Relaxed surfaces of Te12Be11Cu2 (P3m1)

Miller indices refer to the conventional cell with roughly a = 4.0 Å, c = 39.8 Å. A slab's termination, or an adsorbate's site, needn't be the most stable one. Unless it was free, the lattice is the bulk crystal's, which may come from another functional.

A (0001) slab (11 Be, 2 Cu and 12 Te atoms), relaxed in r2SCAN with the first 17 atoms held:
25
Lattice="4.0177 0 0 -2.0088 3.4794 0 0 0 51.6419" pbc="T T F"
Be 2.009 1.16 13.627
Te 0 0 14.443
Be 0 0 16.886
Te 0 2.32 17.702
Be 0 2.32 20.145
Te 2.009 1.16 20.96
Be 2.009 1.16 23.404
Te 0 0 24.219
Be 0 0 26.662
Te 0 2.32 27.477
Be 0 2.32 29.92
Te 2.009 1.16 30.735
Be 2.009 1.16 33.178
Te 0 0 33.993
Be 0 0 36.435
Te 0 2.32 37.25
Be 0 2.32 39.684
Be 0 0 7.639
Te 0 2.32 7.857
Be 0 2.32 10.383
Te 2.009 1.16 11.168
Te 2.009 1.16 40.606
Cu 0 0 42.204
Cu 2.009 1.16 43.512
Te 0 0 44.646
